Relaxed structures from a DFT study of an O vacancy near the interface of SiO2 on Si0.75Ge0.25(001) strained to Si

They can include metastable forms and reference structures, such as a clean host or a free molecule. Learned potentials proposed many of the starting structures, and made any amorphous part.

A reaction's end (FGe20H7O68Si113), relaxed in r2SCAN:
209
Lattice="10.8886 0 0 0 10.8886 0 0.5327 0.1803 30.2467" pbc="T T T"
O 2.822 8.206 0.144
O 8.339 2.715 0.248
Si 4.413 4.121 0.639
Si 1.663 7.112 0.59
Si 3.943 9.331 0.619
Si 1.286 1.309 0.713
Si 9.158 9.114 0.745
Si 7.26 1.571 0.759
Si 9.449 3.792 0.831
Si 7.465 7.391 0.76
Si 2.821 5.424 1.843
Si 5.59 8.217 1.937
Si 2.83 0.05 1.963
Si 8.331 5.536 1.968
Si 0.109 8.213 1.968
Si 5.696 2.777 2.054
Si 8.305 10.86 2.093
Si 0.057 2.632 2.183
Si 4.223 1.412 3.321
Si 1.515 4.088 3.324
Si 4.216 6.786 3.255
Si 1.483 9.564 3.345
Si 7.012 4.16 3.399
Si 9.713 6.816 3.377
Si 6.864 9.562 3.405
Si 9.626 1.29 3.518
Si 2.891 2.771 4.712
Ge 5.546 5.458 4.744
Si 2.886 8.181 4.654
Si 8.31 8.199 4.71
Ge 5.521 0.033 4.787
Si 8.325 2.766 4.782
Ge 0.154 5.425 4.765
Ge 0.137 10.834 4.842
Ge 1.554 6.844 6.135
Ge 6.96 6.85 6.146
Si 4.171 9.509 6.141
Ge 1.535 1.407 6.153
Ge 6.945 1.419 6.177
Si 4.208 4.087 6.162
Si 9.678 4.069 6.182
Si 9.624 9.488 6.194
Si 8.32 5.441 7.522
Si 2.886 5.455 7.548
Si 0.133 8.164 7.535
Si 5.561 8.204 7.531
Si 2.862 10.882 7.532
Si 0.144 2.737 7.563
Si 5.568 2.765 7.556
Si 8.307 10.898 7.552
Si 4.203 1.387 8.876
Si 9.657 1.381 8.923
Si 1.53 4.078 8.907
Si 6.973 4.093 8.905
Si 4.225 6.84 8.916
Si 9.671 6.798 8.885
Si 1.497 9.523 8.89
Si 6.932 9.544 8.903
Si 8.317 8.171 10.224
Si 2.899 2.74 10.279
Si 8.329 2.764 10.304
Ge 5.595 5.444 10.295
Ge 11.021 5.416 10.286
Si 2.868 8.209 10.281
Ge 5.539 10.918 10.282
Ge 11.015 10.868 10.299
Si 9.62 9.481 11.65
Ge 1.553 1.368 11.694
Ge 6.912 1.433 11.702
Si 4.236 4.075 11.696
Si 9.689 4.073 11.735
Ge 1.531 6.808 11.689
Ge 7.004 6.834 11.7
Si 4.177 9.571 11.698
Si 10.962 8.126 13.03
Si 5.576 8.23 12.994
Si 8.251 10.842 12.977
Si 11.083 2.722 13.078
Si 2.926 5.435 13.073
Si 8.364 5.45 13.12
Si 5.556 2.795 13.164
Si 2.865 10.898 13.164
Si 9.634 1.289 14.259
Si 1.614 4.054 14.45
Si 4.288 6.877 14.371
Si 1.426 9.433 14.383
Si 6.904 9.537 14.398
Si 6.997 4.143 14.51
Si 9.688 6.818 14.527
Si 4.21 1.42 14.56
Si 10.896 10.777 15.65
Si 8.397 2.658 15.691
Si 2.847 8.131 15.729
Ge 11.129 5.403 15.845
Si 8.295 8.268 15.789
Ge 5.773 5.743 15.856
Ge 5.601 10.905 15.873
Si 3.11 2.967 15.999
O 1.041 0.919 16.387
Si 10.061 3.638 17.007
Si 7.252 1.212 17.128
Si 3.966 9.641 17.086
Si 9.38 9.81 17.134
Si 4.364 4.518 17.213
Si 1.885 6.528 17.159
Ge 6.927 7.249 17.441
Si 0.816 2.066 17.517
O 2.357 2.618 17.465
H 3.017 10.579 17.745
O 8.328 10.972 17.692
O 3.072 5.504 17.781
O 6.574 2.142 18.305
H 9.519 4 18.326
O 1.105 7.213 18.418
O 9.973 8.971 18.42
Si 5.34 8.594 18.596
Si 6.005 3.598 18.81
H 2.014 4.615 18.825
O 0.332 1.33 18.87
O 7.311 4.58 19.034
O 9.541 6.406 19.107
Si 10.605 7.644 19.133
F 1.192 4.319 19.187
Si 7.938 6.078 19.3
O 5.973 9.851 19.461
O 4.746 7.539 19.721
O 5.329 3.386 20.26
Si 10.791 1.229 20.419
O 11.002 8.076 20.64
O 9.179 1.072 20.655
O 4.641 0.881 20.821
O 7.707 6.388 20.893
Si 5.557 10.449 20.916
O 0.575 10.739 20.965
O 0.382 2.553 21.181
Si 4.534 2.428 21.292
O 2.992 2.852 21.277
Si 4.494 7.705 21.324
O 2.998 7.184 21.65
Si 10.834 9.379 21.583
O 4.72 9.279 21.681
O 6.917 10.858 21.673
Si 8.502 0.156 21.821
O 1.455 4.935 21.82
O 9.235 9.599 21.792
Si 1.584 3.304 21.942
O 5.527 6.823 22.194
Si 7.005 6.189 22.346
Si 2.317 6.056 22.595
O 5.211 2.612 22.752
O 6.945 4.618 22.753
O 0.689 9.137 22.985
O 8.79 0.836 23.253
O 3.511 5.243 23.328
O 1.451 2.803 23.468
O 7.747 6.98 23.554
Si 6.192 3.511 23.675
O 1.451 6.758 23.756
H 1.948 3.252 24.16
Si 0.668 8.092 24.208
O 7.21 2.537 24.46
O 10.053 7.679 24.548
Si 8.097 1.2 24.659
O 5.348 4.281 24.828
Si 3.958 5.094 24.865
Si 8.576 7.215 24.925
O 7.169 10.833 25.143
O 4.127 6.543 25.547
O 1.343 8.76 25.494
O 2.77 4.217 25.551
O 9.3 1.499 25.698
O 8.655 5.815 25.753
O 7.951 8.39 25.862
O 5.433 8.847 25.946
Si 6.88 9.578 26.136
H 2.903 10.636 26.162
O 0.757 2.719 26.401
Si 4.557 7.66 26.639
Si 2.17 9.477 26.679
Si 10.144 2.255 26.843
Si 2.04 3.59 26.853
O 9.345 3.623 27.214
Si 8.955 5.2 27.222
O 3.233 8.368 27.25
O 3.118 2.64 27.587
O 5.285 4.185 27.647
O 6.931 10.197 27.641
O 1.639 4.818 27.814
O 5.418 6.865 27.771
O 1.132 9.984 27.817
O 10.182 6.046 27.898
O 5.386 1.473 27.959
O 10.324 1.179 28.052
O 7.608 5.369 28.093
Si 4.578 2.843 28.246
Si 6.022 5.471 28.339
Si 6.162 0.253 28.709
Si 0.575 5.559 28.775
Si 11.021 10.796 28.794
O 9.926 9.764 29.411
O 1.368 6.764 29.508
O 5.104 10.22 29.524
H 7.718 7.337 29.571
O 7.228 0.951 29.698
O 4.443 3.129 29.837
O 10.91 4.482 29.837
O 5.756 5.391 29.943
H 2.364 2.44 29.989
O 0.927 0.415 30.102

A reaction's end (FGe20H7O68Si113), relaxed in r2SCAN:
209
Lattice="10.8886 0 0 0 10.8886 0 0.5327 0.1803 30.2467" pbc="T T T"
O 2.818 8.191 0.163
O 8.332 2.702 0.25
Si 4.396 4.112 0.639
Si 1.665 7.092 0.605
Si 3.933 9.317 0.64
Si 1.279 1.269 0.714
Si 9.139 9.097 0.733
Si 7.248 1.567 0.768
Si 9.451 3.769 0.837
Si 7.45 7.37 0.751
Si 2.812 5.407 1.856
Si 5.58 8.192 1.94
Si 2.817 0.028 1.979
Si 8.318 5.514 1.957
Si 0.088 8.192 1.96
Si 5.673 2.76 2.053
Si 8.286 10.838 2.089
Si 0.046 2.595 2.183
Si 4.21 1.39 3.325
Si 1.498 4.058 3.32
Si 4.204 6.764 3.262
Si 1.46 9.537 3.343
Si 6.994 4.14 3.391
Si 9.694 6.792 3.368
Si 6.85 9.537 3.405
Si 9.608 1.26 3.516
Si 2.867 2.741 4.709
Ge 5.527 5.428 4.744
Si 2.861 8.155 4.65
Si 8.289 8.167 4.706
Si 8.3 2.737 4.772
Ge 0.129 5.394 4.755
Ge 0.113 10.799 4.84
Ge 5.5 10.892 4.786
Ge 1.511 1.373 6.146
Ge 1.525 6.815 6.123
Ge 6.938 6.818 6.143
Si 4.145 9.48 6.136
Ge 6.921 1.39 6.171
Si 9.651 4.038 6.171
Si 4.179 4.055 6.153
Si 9.6 9.453 6.188
Si 5.53 2.728 7.547
Si 10.999 2.699 7.548
Si 2.852 5.422 7.532
Si 8.291 5.401 7.518
Si 10.992 8.127 7.529
Si 5.531 8.168 7.521
Si 2.831 10.847 7.528
Si 8.278 10.858 7.538
Si 4.173 1.345 8.873
Si 9.622 1.341 8.906
Si 1.494 4.043 8.883
Si 6.927 4.055 8.893
Si 4.189 6.801 8.899
Si 9.639 6.761 8.878
Si 1.464 9.488 8.884
Si 6.904 9.505 8.888
Si 8.277 8.128 10.214
Si 2.863 2.714 10.255
Si 8.265 2.7 10.278
Ge 5.553 5.414 10.285
Ge 10.98 5.365 10.27
Si 2.836 8.166 10.266
Ge 10.975 10.831 10.288
Ge 5.509 10.863 10.274
Si 9.576 9.44 11.637
Ge 1.514 1.35 11.663
Ge 6.874 1.365 11.711
Si 4.202 4.033 11.681
Si 9.602 4.025 11.683
Ge 1.502 6.755 11.661
Ge 6.951 6.808 11.698
Si 4.158 9.508 11.69
Si 10.98 2.678 13.012
Si 10.918 8.065 12.984
Si 5.544 8.188 13.044
Si 8.197 10.761 13.003
Si 2.906 5.402 13.057
Si 8.28 5.382 13.089
Si 2.849 10.874 13.099
Si 5.508 2.74 13.152
Si 9.58 1.238 14.245
Si 1.482 4.045 14.332
Si 1.419 9.405 14.261
Si 4.277 6.805 14.422
Si 4.166 1.367 14.546
Si 6.924 4.084 14.519
Si 9.6 6.763 14.454
Si 6.858 9.489 14.494
Si 10.877 10.674 15.546
Si 8.335 2.604 15.686
Si 2.816 8.165 15.652
Si 2.91 2.917 15.821
Ge 11.051 5.41 15.762
Si 8.239 8.106 15.836
Ge 5.738 5.614 15.982
Ge 5.569 10.928 15.973
O 1.026 0.777 16.332
Si 10.053 3.597 16.897
Si 3.986 4.523 17.042
Si 1.745 6.638 17.038
Si 3.999 9.527 17.117
Si 9.43 9.653 17.058
Si 7.361 1.126 17.226
O 2.23 2.599 17.338
Si 0.742 1.957 17.406
O 2.907 5.626 17.561
Ge 7.028 7.002 17.61
O 8.401 10.814 17.586
H 6.461 4.125 17.935
H 3.076 10.396 17.903
H 9.633 4.011 18.242
F 4.309 3.734 18.393
O 1.158 7.321 18.386
O 10.013 8.983 18.435
Si 5.431 8.487 18.621
O 7.154 1.893 18.665
O 11.165 1.23 18.77
Si 6.862 3.423 19.148
Si 10.748 7.769 19.213
O 9.77 6.485 19.37
O 6.02 9.832 19.395
Si 8.237 5.999 19.584
O 8.093 4.374 19.671
O 4.808 7.535 19.81
Si 10.951 1.349 20.365
O 5.849 3.337 20.394
O 11.246 8.296 20.654
O 4.779 0.932 20.788
O 9.373 1.29 20.769
O 0.716 2.748 20.797
Si 5.699 10.496 20.847
O 0.771 10.938 21.045
O 3.31 3.069 21.14
O 7.798 6.529 21.064
Si 4.796 2.482 21.27
Si 4.596 7.787 21.401
O 7.09 10.938 21.517
O 1.654 5.082 21.569
Si 11.027 9.564 21.63
Si 1.843 3.459 21.704
O 4.922 9.351 21.708
Si 8.638 0.294 21.828
O 3.073 7.395 21.766
O 9.423 9.767 21.792
O 5.556 6.845 22.29
Si 2.355 6.171 22.538
Si 7.045 6.254 22.478
O 5.317 2.613 22.805
O 7.013 4.679 22.879
O 0.807 9.271 23.061
O 1.571 2.908 23.196
O 8.763 0.93 23.298
O 3.483 5.326 23.336
O 1.329 6.762 23.63
O 7.732 7.073 23.688
Si 6.229 3.553 23.756
H 2.006 3.3 23.96
Si 0.696 8.134 24.201
O 7.215 2.59 24.601
O 10.06 7.827 24.558
Si 8.079 1.227 24.72
O 5.314 4.329 24.847
Si 3.922 5.136 24.868
Si 8.627 7.294 25.011
O 7.161 10.837 25.16
O 2.733 4.228 25.509
O 1.444 8.647 25.518
O 4.07 6.567 25.59
O 9.287 1.468 25.767
O 8.757 5.87 25.79
O 5.464 8.826 25.943
O 8.003 8.434 25.986
H 2.874 10.641 26.149
Si 6.885 9.592 26.172
O 0.751 2.696 26.355
Si 4.568 7.671 26.667
Si 2.188 9.466 26.693
Si 2.019 3.588 26.811
Si 10.155 2.253 26.87
O 9.381 3.638 27.23
Si 8.979 5.213 27.253
O 3.287 8.423 27.315
O 3.102 2.65 27.553
O 5.274 4.184 27.649
O 6.9 10.218 27.668
O 1.599 4.802 27.781
O 5.428 6.86 27.784
O 1.105 9.963 27.793
O 5.347 1.475 27.976
O 10.169 6.059 27.984
O 10.365 1.203 28.096
O 7.602 5.352 28.076
Si 4.546 2.852 28.243
Si 6.021 5.459 28.344
Si 6.128 0.266 28.732
Si 0.585 5.537 28.797
Si 11.022 10.776 28.799
O 9.906 9.756 29.402
O 1.405 6.73 29.512
H 7.694 7.322 29.563
O 5.082 10.227 29.552
O 7.204 0.965 29.705
O 4.389 3.145 29.83
O 10.943 4.448 29.86
O 5.762 5.371 29.949
H 2.34 2.389 29.97
O 0.945 0.341 30.118

A reaction's end (FGe20H7O68Si113), relaxed in HSE06:
209
Lattice="10.8886 0 0 0 10.8886 0 0.5327 0.1803 30.2467" pbc="T T T"
O 2.832 8.194 0.178
O 8.335 2.715 0.275
Si 4.424 4.131 0.634
Si 1.675 7.099 0.613
Si 1.298 1.28 0.721
Si 3.95 9.317 0.652
Si 7.258 1.569 0.774
Si 7.478 7.384 0.786
Si 9.167 9.116 0.76
Si 9.451 3.783 0.854
Si 2.837 5.421 1.86
Si 2.829 0.03 1.988
Si 8.335 5.527 1.992
Si 0.112 8.202 1.979
Si 5.599 8.204 1.959
Si 5.69 2.775 2.057
Si 8.302 10.854 2.105
Si 0.062 2.608 2.186
Si 4.222 1.407 3.33
Si 1.522 4.07 3.324
Si 4.221 6.778 3.274
Si 7.009 4.149 3.408
Si 9.716 6.81 3.39
Si 1.482 9.546 3.362
Si 6.869 9.553 3.418
Si 9.625 1.28 3.526
Si 2.89 2.762 4.72
Si 2.886 8.169 4.666
Si 8.312 8.191 4.719
Si 8.324 2.757 4.786
Ge 0.159 5.41 4.766
Ge 5.546 5.445 4.756
Ge 5.519 10.914 4.793
Ge 0.132 10.82 4.851
Ge 1.553 6.83 6.143
Si 4.168 9.499 6.147
Ge 1.531 1.397 6.158
Ge 6.944 1.409 6.183
Si 4.205 4.075 6.171
Si 9.676 4.058 6.183
Ge 6.958 6.841 6.153
Si 9.62 9.477 6.205
Si 8.318 5.428 7.523
Si 5.555 8.195 7.536
Si 11.017 8.151 7.538
Si 2.856 10.869 7.534
Si 0.135 2.727 7.565
Si 5.564 2.754 7.561
Si 2.885 5.442 7.557
Si 8.303 10.886 7.558
Si 4.197 1.371 8.872
Si 9.648 1.373 8.926
Si 1.525 4.064 8.904
Si 6.968 4.084 8.906
Si 4.219 6.832 8.921
Si 9.665 6.785 8.884
Si 1.49 9.512 8.892
Si 6.927 9.533 8.904
Si 8.309 8.155 10.218
Si 2.893 2.723 10.269
Si 8.317 2.753 10.306
Ge 5.589 5.435 10.298
Ge 11.017 5.404 10.281
Si 2.861 8.203 10.283
Ge 5.529 10.903 10.282
Ge 11.005 10.857 10.299
Si 9.603 9.467 11.644
Ge 1.552 1.353 11.689
Ge 6.891 1.426 11.703
Si 4.221 4.056 11.684
Si 9.68 4.064 11.726
Ge 1.521 6.8 11.685
Ge 6.998 6.828 11.704
Si 4.17 9.559 11.704
Si 10.948 8.118 13.023
Si 5.561 8.214 13.005
Si 8.222 10.819 12.964
Si 11.073 2.71 13.059
Si 2.923 5.423 13.056
Si 8.361 5.439 13.113
Si 5.529 2.785 13.166
Si 2.862 10.888 13.168
Si 9.625 1.266 14.216
Si 1.585 4.066 14.424
Si 4.287 6.835 14.373
Si 1.437 9.403 14.371
Si 6.87 9.539 14.408
Si 6.983 4.134 14.488
Si 9.67 6.818 14.521
Si 4.179 1.423 14.581
Si 8.365 2.62 15.634
Si 10.888 10.755 15.597
Si 2.833 8.072 15.715
Ge 11.123 5.412 15.836
Si 8.268 8.261 15.781
Ge 5.781 5.714 15.87
Ge 5.56 10.898 15.905
Si 3.067 3.017 15.981
O 1.013 0.945 16.306
Si 9.986 3.657 16.942
Si 7.257 1.198 17.119
Si 3.921 9.586 17.077
Si 9.383 9.797 17.097
Si 1.898 6.485 17.19
Si 4.362 4.512 17.253
Si 0.697 2.06 17.431
O 2.221 2.686 17.447
Ge 6.91 7.261 17.461
H 2.863 10.433 17.673
O 8.339 10.956 17.66
O 3.122 5.537 17.761
H 3.25 1.929 18.262
O 6.699 2.183 18.294
H 9.484 4.02 18.281
O 1.098 7.158 18.44
O 9.998 8.956 18.367
F 4.032 1.499 18.601
Si 5.308 8.609 18.625
O 11.145 1.293 18.78
Si 6.033 3.57 18.846
O 7.303 4.608 19.058
O 9.54 6.424 19.139
Si 10.612 7.654 19.128
Si 7.936 6.093 19.33
O 5.902 9.884 19.481
O 4.766 7.543 19.76
O 5.441 3.301 20.32
Si 10.823 1.263 20.36
O 11.021 8.145 20.613
O 9.236 1.147 20.702
O 7.729 6.39 20.927
O 0.634 10.801 20.934
O 0.495 2.639 20.959
Si 5.59 10.429 20.981
O 4.648 0.828 21.064
O 3.064 2.88 21.314
Si 4.591 2.409 21.362
Si 4.542 7.681 21.364
Si 10.901 9.442 21.567
O 6.995 10.844 21.633
O 1.515 4.981 21.657
O 3.026 7.236 21.687
Si 8.551 0.212 21.847
O 4.843 9.222 21.772
O 9.32 9.68 21.831
Si 1.623 3.359 21.853
O 5.531 6.73 22.208
Si 7.035 6.173 22.378
Si 2.298 6.08 22.548
O 5.235 2.656 22.824
O 7.024 4.613 22.82
O 0.77 9.181 22.956
O 8.753 0.91 23.281
O 3.437 5.248 23.337
O 1.325 2.9 23.367
O 7.749 7.004 23.572
Si 6.212 3.548 23.739
O 1.341 6.737 23.662
H 1.828 3.282 24.091
Si 0.671 8.116 24.161
O 10.036 7.805 24.511
O 7.187 2.567 24.568
Si 8.077 1.225 24.703
O 5.338 4.364 24.833
Si 3.919 5.122 24.862
Si 8.597 7.262 24.927
O 7.164 10.842 25.168
O 4.067 6.575 25.536
O 1.391 8.714 25.455
O 2.757 4.221 25.554
O 9.294 1.498 25.73
O 8.745 5.864 25.747
O 7.945 8.403 25.882
O 5.431 8.844 25.957
H 2.868 10.645 26.138
Si 6.87 9.584 26.153
O 0.761 2.709 26.397
Si 4.536 7.665 26.638
Si 2.155 9.473 26.655
Si 10.149 2.264 26.857
Si 2.037 3.587 26.853
O 9.366 3.647 27.207
Si 8.979 5.225 27.216
O 3.23 8.396 27.258
O 3.121 2.646 27.587
O 5.31 4.159 27.649
O 6.911 10.198 27.659
O 1.622 4.798 27.825
O 5.383 6.839 27.754
O 1.083 9.97 27.765
O 10.188 6.053 27.938
O 5.364 1.459 27.995
O 7.606 5.398 28.042
O 10.334 1.195 28.07
Si 4.574 2.841 28.257
Si 6.025 5.462 28.321
Si 6.155 0.249 28.737
Si 0.581 5.548 28.8
Si 11.025 10.792 28.785
O 9.935 9.774 29.431
O 1.394 6.737 29.532
H 7.732 7.319 29.6
O 5.117 10.213 29.568
O 7.226 0.955 29.711
O 4.425 3.153 29.839
O 10.912 4.481 29.866
O 5.778 5.381 29.928
H 2.404 2.422 30.028
O 0.978 0.391 30.069

A reaction's end (FGe20H7O68Si113), relaxed in HSE06:
209
Lattice="10.8886 0 0 0 10.8886 0 0.5327 0.1803 30.2467" pbc="T T T"
O 2.825 8.185 0.187
O 8.328 2.705 0.279
Si 4.404 4.118 0.647
Si 1.672 7.087 0.624
Si 1.284 1.265 0.726
Si 3.936 9.312 0.662
Si 7.248 1.565 0.785
Si 7.462 7.373 0.781
Si 9.152 9.101 0.755
Si 9.448 3.769 0.859
Si 2.825 5.41 1.873
Si 2.813 0.019 1.995
Si 8.321 5.514 1.982
Si 0.095 8.188 1.975
Si 5.587 8.193 1.959
Si 5.671 2.759 2.062
Si 8.291 10.84 2.104
Si 0.051 2.593 2.192
Si 4.207 1.39 3.333
Si 1.506 4.056 3.327
Si 4.21 6.769 3.277
Si 6.993 4.138 3.402
Si 9.698 6.794 3.383
Si 1.463 9.532 3.359
Si 6.856 9.539 3.418
Si 9.611 1.264 3.528
Si 2.872 2.744 4.718
Si 2.867 8.157 4.663
Si 8.295 8.17 4.714
Si 8.304 2.741 4.779
Ge 0.137 5.394 4.762
Ge 5.531 5.43 4.755
Ge 0.116 10.801 4.85
Ge 5.503 10.896 4.793
Ge 1.53 6.817 6.132
Si 4.149 9.484 6.144
Ge 1.515 1.377 6.154
Ge 6.925 1.395 6.178
Si 9.655 4.041 6.176
Si 4.183 4.06 6.162
Ge 6.943 6.822 6.151
Si 9.603 9.455 6.196
Si 2.857 5.426 7.539
Si 8.297 5.404 7.522
Si 10.996 8.132 7.534
Si 5.535 8.174 7.526
Si 2.838 10.852 7.534
Si 8.284 10.862 7.542
Si 5.536 2.737 7.551
Si 11.002 2.705 7.552
Si 9.626 1.346 8.906
Si 4.177 1.357 8.871
Si 1.498 4.049 8.884
Si 6.937 4.06 8.897
Si 4.192 6.809 8.9
Si 9.642 6.767 8.878
Si 1.47 9.492 8.886
Si 6.909 9.511 8.887
Si 8.282 8.136 10.21
Si 2.868 2.723 10.254
Si 8.275 2.704 10.28
Ge 5.557 5.42 10.281
Ge 10.984 5.373 10.269
Si 2.841 8.174 10.268
Ge 10.983 10.84 10.287
Ge 5.519 10.88 10.265
Si 9.581 9.447 11.63
Ge 1.521 1.36 11.664
Ge 6.881 1.373 11.715
Si 4.206 4.039 11.679
Si 9.616 4.027 11.682
Ge 1.506 6.761 11.661
Ge 6.952 6.816 11.691
Si 4.162 9.533 11.674
Si 10.997 2.69 13.022
Si 10.922 8.08 12.978
Si 5.545 8.216 13.017
Si 8.211 10.768 13.001
Si 2.909 5.405 13.053
Si 8.277 5.376 13.07
Si 2.864 10.892 13.098
Si 5.511 2.749 13.151
Si 9.589 1.252 14.245
Si 1.425 9.429 14.25
Si 1.515 4.037 14.352
Si 9.596 6.759 14.419
Si 4.261 6.85 14.379
Si 6.915 4.101 14.511
Si 6.865 9.494 14.479
Si 4.172 1.385 14.557
Si 10.887 10.687 15.54
Si 2.807 8.181 15.64
Si 8.332 2.61 15.679
Ge 11.047 5.417 15.726
Si 8.234 8.086 15.802
Si 2.952 2.936 15.877
Ge 5.687 5.662 15.914
Ge 5.576 10.926 15.965
O 1.014 0.773 16.368
Si 10.059 3.608 16.872
Si 1.723 6.646 17.012
Si 9.44 9.614 17.011
Si 4.011 4.565 17.096
Si 4.002 9.53 17.108
Si 7.39 1.096 17.216
Si 0.747 1.975 17.414
O 2.248 2.586 17.376
O 8.413 10.77 17.526
O 2.862 5.64 17.551
Ge 7 6.997 17.568
F 6.525 3.904 17.76
H 3.088 10.406 17.893
H 9.635 4.034 18.214
H 4.332 3.915 18.37
O 1.12 7.313 18.359
O 9.984 8.95 18.403
Si 5.427 8.481 18.612
O 7.255 1.786 18.718
O 11.129 1.289 18.786
Si 6.92 3.292 19.172
Si 10.712 7.741 19.187
O 9.733 6.457 19.347
O 6.017 9.813 19.404
Si 8.197 5.983 19.552
O 8.039 4.347 19.667
O 4.806 7.527 19.8
O 5.723 3.289 20.225
Si 10.914 1.346 20.377
O 11.206 8.272 20.627
O 4.745 0.897 20.774
O 9.341 1.281 20.793
Si 5.679 10.47 20.849
O 0.667 2.729 20.865
O 7.779 6.502 21.041
O 0.73 10.915 21.011
O 3.263 3.042 21.1
Si 4.744 2.452 21.215
Si 4.587 7.769 21.388
O 7.057 10.933 21.533
O 1.631 5.056 21.611
Si 10.989 9.541 21.595
Si 1.821 3.436 21.731
O 3.069 7.36 21.746
O 4.897 9.332 21.705
Si 8.61 0.264 21.832
O 9.386 9.738 21.757
O 5.56 6.848 22.283
Si 2.345 6.162 22.548
Si 7.044 6.249 22.464
O 5.323 2.629 22.714
O 6.997 4.674 22.857
O 0.771 9.262 23.025
O 1.623 2.868 23.224
O 8.759 0.862 23.313
O 3.473 5.327 23.347
O 1.329 6.778 23.631
Si 6.213 3.537 23.713
O 7.75 7.049 23.674
H 2.012 3.302 23.988
Si 0.686 8.149 24.186
O 7.195 2.56 24.537
O 10.059 7.832 24.565
Si 8.068 1.212 24.717
O 5.287 4.273 24.817
Si 3.92 5.117 24.871
Si 8.627 7.292 25.006
O 7.147 10.842 25.192
O 2.72 4.234 25.522
O 1.441 8.696 25.482
O 4.109 6.54 25.592
O 9.274 1.5 25.751
O 8.768 5.879 25.797
O 7.988 8.433 25.966
O 5.456 8.82 25.97
Si 6.875 9.588 26.189
H 2.895 10.643 26.183
O 0.752 2.694 26.373
Si 4.563 7.654 26.674
Si 2.183 9.465 26.689
Si 2.019 3.586 26.827
Si 10.149 2.255 26.868
O 9.382 3.643 27.232
Si 8.987 5.218 27.258
O 3.26 8.389 27.292
O 3.115 2.658 27.557
O 5.3 4.172 27.656
O 6.892 10.209 27.687
O 1.598 4.789 27.804
O 5.414 6.849 27.8
O 1.095 9.952 27.785
O 5.346 1.47 28.004
O 10.18 6.053 27.99
O 10.347 1.181 28.072
O 7.608 5.369 28.073
Si 4.556 2.853 28.254
Si 6.03 5.455 28.352
Si 6.13 0.261 28.755
Si 0.587 5.53 28.816
Si 11.022 10.774 28.794
O 9.922 9.757 29.424
O 1.413 6.713 29.536
H 7.71 7.317 29.596
O 5.089 10.225 29.58
O 7.205 0.963 29.722
O 4.388 3.164 29.834
O 10.931 4.454 29.88
H 2.379 2.396 30.014
O 5.779 5.364 29.955
O 0.958 0.367 30.09
